Relaxed structures: Fm-3m Ag(111) on C2/c Bi2Se3O10(110)

18 cells of Ag(111) on 2 of Bi2Se3O10(110), with [10-1] along [1-10]; the film is strained by +1.1% and −0.2% in the plane and −0.1% along its normal. The learned potential PET-MAD placed the film on the substrate, for up to three pairs of terminations. DFT then relaxed up to 6 Å on each side of the interface, with the rest of the substrate held and the rest of the film rigid, and the same atoms of each slab alone.

The interface (Ag90Bi24O120Se36), relaxed in r2SCAN+rVV10:
270
Lattice="-3.0391 8.1587 0 -13.0181 -8.1587 0 0 0 44.8" pbc="T T F"
O -6.872 -4.189 6.786
O -1.883 3.97 6.786
Se -13.963 -2.821 7.208
Se -5.935 -2.821 7.208
O -12.4 -3.33 7.404
O -7.41 4.829 7.404
O -9.742 -3.438 8.064
O -4.752 4.721 8.064
Se -10.064 -1.758 8.218
Se -5.075 6.401 8.218
O -14.143 -0.119 8.559
O -6.114 -0.119 8.559
O -11.517 0.771 8.557
O -3.488 0.771 8.557
Bi -8.004 -4.725 8.662
O -8.553 -1.164 8.65
Bi -3.015 3.434 8.662
O -3.563 6.994 8.65
O -14.424 -2.965 8.946
O -6.395 -2.965 8.946
O -10.35 -5.757 9.29
Se -12.982 0.798 9.284
Se -4.953 0.798 9.284
O -8.94 2.332 9.342
O -0.912 2.332 9.342
O -5.36 2.402 9.29
O -10.957 -1.88 9.704
O -5.968 6.279 9.704
Bi -11.898 -3.909 9.859
Bi -6.909 4.25 9.859
Bi -15.187 -1.369 10.375
Bi -7.158 -1.369 10.375
O -8.279 -3.397 10.664
O -3.29 4.762 10.664
O -13.032 0.241 10.844
O -5.004 0.241 10.844
Se -9.056 1.764 10.897
Se -1.027 1.764 10.897
O -8.899 0.129 11.023
O -0.87 0.129 11.023
O -13.074 -2.701 11.446
O -5.045 -2.701 11.446
O -10.578 2.006 11.48
O -2.549 2.007 11.48
O -12.856 -5.631 11.72
O -7.866 2.527 11.72
O -10.607 -3.99 11.767
O -5.617 4.169 11.767
Se -9.011 -3.726 12.206
Se -4.022 4.433 12.206
Bi -11.219 -0.469 12.285
Bi -3.19 -0.469 12.285
O -9.111 -2.052 12.724
O -4.122 6.107 12.724
Se -13.051 -3.212 13.123
O -14.834 -0.143 13.131
O -6.806 -0.143 13.131
Se -8.062 4.947 13.123
O -14.71 -2.988 13.438
O -6.681 -2.988 13.438
O -12.415 1.033 13.447
O -4.387 1.033 13.447
Se -11.035 -6.902 13.762
O -12.29 -1.812 13.754
O -4.262 -1.812 13.754
Se -6.045 1.257 13.762
O -9.985 0.097 14.161
O -1.956 0.097 14.161
Bi -7.921 -1.498 14.578
Bi -2.931 6.66 14.578
Se -10.06 1.76 14.749
Se -2.031 1.76 14.749
O -13.39 -6.274 15.116
O -8.666 -3.925 15.091
O -8.401 1.884 15.116
O -3.677 4.234 15.091
O -11.405 -4.386 15.326
O -6.415 3.772 15.326
O -13.999 0.757 15.454
O -5.971 0.757 15.454
Se -10.036 -3.751 16.001
O -14.136 -2.189 16.044
O -6.107 -2.188 16.044
Se -5.046 4.408 16.001
O -10.121 -2.109 16.2
O -5.132 6.05 16.2
O -10.82 1.45 16.253
O -2.792 1.45 16.253
Bi -11.935 -0.517 16.501
Bi -3.906 -0.517 16.501
Bi -12.151 -6.226 16.99
Bi -7.161 1.933 16.99
O -8.276 -0.033 17.239
O -0.247 -0.033 17.239
O -13.964 -4.634 17.292
O -8.975 3.525 17.292
O -9.95 -4.554 17.448
O -4.961 3.605 17.448
Se -14.05 -2.991 17.49
Se -6.021 -2.991 17.49
O -13.126 0.659 18.037
O -5.097 0.659 18.037
O -12.681 -2.356 18.165
O -4.652 -2.356 18.165
O -7.391 -2.817 18.401
O -10.695 -0.468 18.376
O -2.667 -0.468 18.376
O -2.401 5.341 18.401
Se -9.037 -0.344 18.743
Se -1.008 -0.344 18.743
Bi -11.175 2.915 18.913
Bi -3.147 2.915 18.913
O -9.111 1.319 19.331
O -1.083 1.319 19.331
O -11.795 -4.931 19.738
Se -13.051 0.159 19.729
Se -5.022 0.159 19.729
O -6.806 3.228 19.738
O -14.71 0.384 20.045
O -6.681 0.384 20.045
O -9.376 -3.755 20.053
O -4.387 4.404 20.053
Se -11.035 -3.531 20.369
O -12.29 1.56 20.36
O -4.262 1.56 20.36
Se -6.045 4.628 20.369
O -9.985 3.468 20.767
O -1.956 3.468 20.767
Bi -12.875 -6.296 21.211
Bi -7.915 1.849 21.201
Se -1.987 5.15 21.297
Se -7.074 -3.016 21.355
O -13.376 -2.882 21.71
O -5.445 -2.784 21.778
O -3.653 7.648 21.789
O -8.495 -0.534 21.916
O -10.989 -4.08 22.024
O -11.172 -1.111 22.032
O -3.32 -0.931 22.049
O -6.031 4.116 22.034
O -14.163 1.179 22.694
O -7.874 -3.354 22.814
Se -9.894 -0.376 22.781
Se -1.946 -0.362 22.75
O -6.075 1.175 22.766
O -10.058 1.276 22.752
O -2.816 4.885 22.791
Bi -8.869 -5.38 22.999
O -2.015 1.273 23.014
Bi -3.918 2.723 23.015
Bi -12.061 -2.9 23.585
Bi -7.181 5.302 23.604
O -13.217 -4.849 23.781
O -13.965 -1.26 23.834
O -8.438 3.519 23.953
Se -14.072 0.378 24.147
O -4.84 6.949 24.16
O -5.845 -1.145 24.258
O -9.866 -0.981 24.303
Se -5.896 0.507 24.281
O -10.312 -4.393 24.424
O -5.186 3.968 24.399
O -4.402 1.11 24.696
O -12.66 0.921 24.774
O -10.807 2.888 24.932
O -2.679 3.327 24.871
Bi -2.836 5.789 25.016
O -12.366 -7.657 25.08
Se -13.995 -5.009 25.294
O -7.082 0.914 25.318
Se -9.212 3.151 25.443
O -13.888 -3.36 25.77
Bi -7.915 -1.837 25.861
Se -10.084 -4.722 26.12
Se -5.278 3.646 26.131
O -6.407 -3.476 26.212
O -6.815 4.25 26.358
O -11.684 -4.733 26.604
O -9.657 -3.087 26.553
O -4.308 5.003 26.627
Ag -7.725 -0.994 28.613
Ag -6.736 -3.756 28.699
Ag -12.439 -2.856 28.655
Ag -4.905 -1.451 28.682
Ag -10.588 -0.562 28.678
Ag -13.429 -0.158 28.659
Ag -0.22 0.28 28.656
Ag -3.059 0.762 28.664
Ag -5.907 1.232 28.684
Ag -8.776 1.671 28.689
Ag -11.604 2.114 28.728
Ag -1.255 2.999 28.74
Ag -6.962 3.946 28.743
Ag -2.217 5.764 28.692
Ag -5.091 6.239 28.685
Ag -11.452 -5.643 28.781
Ag -4.038 3.449 28.821
Ag -9.566 -3.26 28.864
Ag -13.973 -3.482 31.028
Ag -6.457 -2.104 31.017
Ag -12.13 -1.225 31.009
Ag -14.985 -0.757 31.03
Ag -1.778 -0.309 31.023
Ag -4.625 0.159 31.034
Ag -7.462 0.608 31.025
Ag -13.161 1.499 31.04
Ag -5.655 2.878 31.045
Ag -8.492 3.331 31.031
Ag -3.801 5.151 31.046
Ag -6.647 5.603 31.018
Ag -12.967 -6.214 31.056
Ag -8.28 -4.379 31.056
Ag -11.148 -3.929 31.052
Ag -9.283 -1.625 31.061
Ag -10.307 1.055 31.052
Ag -2.786 2.401 31.078
Ag -11.664 -7.263 33.38
Ag -9.832 -4.997 33.38
Ag -12.677 -4.543 33.38
Ag -5.155 -3.183 33.38
Ag -8 -2.73 33.38
Ag -10.845 -2.277 33.38
Ag -13.69 -1.824 33.38
Ag -3.323 -0.917 33.38
Ag -6.168 -0.464 33.38
Ag -9.013 -0.011 33.38
Ag -11.858 0.443 33.38
Ag -1.491 1.349 33.38
Ag -4.336 1.802 33.38
Ag -7.181 2.256 33.38
Ag -10.026 2.709 33.38
Ag -2.504 4.069 33.38
Ag -5.349 4.522 33.38
Ag -3.517 6.788 33.38
Ag -11.389 -5.609 35.724
Ag -6.712 -3.796 35.724
Ag -9.557 -3.343 35.724
Ag -12.402 -2.89 35.724
Ag -4.88 -1.53 35.724
Ag -7.725 -1.077 35.724
Ag -10.57 -0.623 35.724
Ag -13.415 -0.17 35.724
Ag -0.202 0.283 35.724
Ag -3.048 0.736 35.724
Ag -5.893 1.19 35.724
Ag -8.738 1.643 35.724
Ag -11.583 2.096 35.724
Ag -1.216 3.003 35.724
Ag -4.061 3.456 35.724
Ag -6.906 3.909 35.724
Ag -2.229 5.722 35.724
Ag -5.074 6.176 35.724
Ag -12.947 -6.215 38.076
Ag -8.27 -4.402 38.076
Ag -11.115 -3.949 38.076
Ag -13.96 -3.495 38.076
Ag -6.438 -2.136 38.076
Ag -9.283 -1.682 38.076
Ag -12.128 -1.229 38.076
Ag -14.973 -0.776 38.076
Ag -1.761 -0.323 38.076
Ag -4.606 0.131 38.076
Ag -7.451 0.584 38.076
Ag -10.296 1.037 38.076
Ag -13.141 1.49 38.076
Ag -2.774 2.397 38.076
Ag -5.619 2.85 38.076
Ag -8.464 3.304 38.076
Ag -3.787 5.117 38.076
Ag -6.632 5.57 38.076

The strained slab of Fm-3m Ag(111) alone (Ag90), relaxed in r2SCAN+rVV10:
90
Lattice="-3.0391 8.1587 0 -13.0181 -8.1587 0 0 0 22.4" pbc="T T F"
Ag -11.398 -5.568 6.508
Ag -6.72 -3.754 6.511
Ag -9.563 -3.303 6.509
Ag -12.408 -2.849 6.508
Ag -4.887 -1.486 6.509
Ag -7.73 -1.034 6.509
Ag -10.579 -0.582 6.509
Ag -13.425 -0.132 6.508
Ag -0.211 0.326 6.509
Ag -3.055 0.779 6.508
Ag -5.901 1.236 6.507
Ag -8.747 1.684 6.507
Ag -11.592 2.135 6.509
Ag -1.226 3.046 6.507
Ag -4.068 3.501 6.505
Ag -6.915 3.953 6.507
Ag -2.236 5.765 6.506
Ag -5.082 6.219 6.507
Ag -12.95 -6.188 8.861
Ag -8.273 -4.376 8.862
Ag -11.117 -3.922 8.862
Ag -13.962 -3.47 8.861
Ag -6.44 -2.106 8.861
Ag -9.285 -1.656 8.86
Ag -12.13 -1.203 8.861
Ag -14.977 -0.749 8.863
Ag -1.766 -0.294 8.861
Ag -4.611 0.161 8.861
Ag -7.454 0.613 8.86
Ag -10.299 1.064 8.862
Ag -13.144 1.515 8.861
Ag -2.778 2.426 8.861
Ag -5.622 2.881 8.86
Ag -8.468 3.332 8.861
Ag -3.789 5.146 8.861
Ag -6.636 5.599 8.863
Ag -11.661 -7.264 11.2
Ag -9.829 -4.998 11.2
Ag -12.674 -4.545 11.2
Ag -5.152 -3.185 11.2
Ag -7.997 -2.732 11.2
Ag -10.842 -2.279 11.2
Ag -13.687 -1.825 11.2
Ag -3.32 -0.919 11.2
Ag -6.165 -0.465 11.2
Ag -9.01 -0.012 11.2
Ag -11.855 0.441 11.2
Ag -1.488 1.347 11.2
Ag -4.333 1.801 11.2
Ag -7.178 2.254 11.2
Ag -10.023 2.707 11.2
Ag -2.501 4.067 11.2
Ag -5.346 4.52 11.2
Ag -3.514 6.787 11.2
Ag -11.385 -5.611 13.543
Ag -6.708 -3.798 13.543
Ag -9.553 -3.345 13.543
Ag -12.399 -2.891 13.543
Ag -4.876 -1.532 13.543
Ag -7.721 -1.078 13.543
Ag -10.566 -0.625 13.543
Ag -13.412 -0.172 13.543
Ag -0.199 0.281 13.543
Ag -3.044 0.735 13.543
Ag -5.889 1.188 13.543
Ag -8.735 1.641 13.543
Ag -11.579 2.094 13.543
Ag -1.212 3.001 13.543
Ag -4.057 3.454 13.543
Ag -6.902 3.908 13.543
Ag -2.225 5.721 13.543
Ag -5.07 6.174 13.543
Ag -12.944 -6.217 15.895
Ag -8.266 -4.404 15.895
Ag -11.111 -3.95 15.895
Ag -13.957 -3.497 15.895
Ag -6.434 -2.137 15.895
Ag -9.279 -1.684 15.895
Ag -12.124 -1.231 15.895
Ag -14.97 -0.777 15.895
Ag -1.757 -0.324 15.895
Ag -4.602 0.129 15.895
Ag -7.447 0.582 15.895
Ag -10.293 1.035 15.895
Ag -13.138 1.489 15.895
Ag -2.77 2.395 15.895
Ag -5.615 2.849 15.895
Ag -8.46 3.302 15.895
Ag -3.783 5.115 15.895
Ag -6.628 5.568 15.895
